Relaxed crystal structures

GeSiTe3 (P-1), relaxed in r2SCAN:
{"group": "P-1", "cell": {"a": 8.515, "b": 7.589, "c": 7.3, "alpha": 98.41, "beta": 74.54, "gamma": 123.89}, "sites": [["Si", "2i", 0.4992, 0.6914, 0.9438], ["Ge", "2i", 0.2087, 0.6911, 0.0498], ["Te", "2i", 0.2545, 0.0055, 0.2798], ["Te", "2i", -0.0696, 0.3499, 0.2421], ["Te", "2i", 0.5863, 0.6503, 0.233]]}
